Relaxed point defects in TiNb3N4 (Pm-3m)

Each is one defect in a periodic cell, named by the atoms that it adds and removes. Nearby atoms may have rearranged, and its site needn't be the most stable one. Unless it was free, the lattice is the bulk crystal's, which may come from another functional.

One N vacancy (N35Nb27Ti9), relaxed in r2SCAN:
71
Lattice="0 -4.3734 -8.7468 -8.7468 0 4.3734 -4.3734 8.7468 0" pbc="T T T"
N -2.191 -0.072 -8.671
Nb -4.255 -2.281 -6.641
N -4.445 -0.076 -6.564
N -6.545 2.171 -6.576
Nb -6.644 4.432 -6.607
N -4.407 4.355 -6.556
N -2.054 -2.111 -6.513
Nb -2.268 0.118 -6.465
Nb -4.28 2.108 -6.514
Nb -10.839 2.106 -4.492
N -8.765 -2.191 -4.407
N -4.372 -2.184 -4.405
Nb -2.187 -2.187 -4.373
Ti -8.759 -0.006 -4.36
N -6.564 0.033 -4.392
Ti -4.38 -0.014 -4.386
Nb -2.233 2.103 -4.432
N -4.373 2.187 -4.373
N -10.937 4.342 -4.375
Ti -13.106 4.361 -4.367
N -6.57 4.417 -4.448
Ti -4.367 4.387 -4.361
N -2.177 -0.044 -4.299
N -8.672 2.196 -4.33
Nb -6.513 2.271 -4.315
Ti -8.772 4.399 -4.348
N -4.375 6.557 -4.342
Nb -6.549 -2.173 -4.201
N -10.886 2.319 -2.262
Nb -6.479 4.255 -2.281
Nb -8.575 -2.175 -2.2
Nb -4.546 -2.198 -2.173
Nb -6.547 -0.172 -2.175
N -8.778 0.002 -2.19
N -4.34 0.018 -2.191
Nb -8.747 2.187 -2.187
N -2.202 2.202 -2.171
Nb -4.467 2.265 -2.233
N -8.716 4.372 -2.184
N -4.301 4.45 -2.183
Nb -10.947 4.546 -2.198
N -6.693 6.485 -2.234
Nb -2.103 -0.058 -2.14
N -6.607 2.054 -2.111
Nb -4.492 6.655 -2.106
Nb -10.945 6.547 -0.172
N -4.45 2.191 -0.072
N -6.556 4.445 -0.076
Nb -6.481 6.607 -0.093
Ti -8.721 -0.026 -0.026
N -6.557 0.031 0.002
Ti -4.387 0.012 -0.006
N -2.187 0 0
N -8.821 2.177 -0.044
N -10.929 4.34 0.018
Ti -8.735 4.38 -0.014
Ti -4.373 4.373 0
N -8.728 6.564 0.033
Nb -2.265 2.14 0.093
Nb -6.655 2.268 0.118
N -4.297 6.556 0.072
Nb -8.689 2.233 2.103
Nb -6.607 4.28 2.108
N -11.009 6.607 2.054
Nb -6.56 0 2.187
N -8.703 0.074 2.177
N -8.747 4.373 2.187
N -8.791 8.672 2.196
N -6.485 2.139 2.319
Nb -10.887 4.467 2.265
Nb -8.805 6.513 2.271
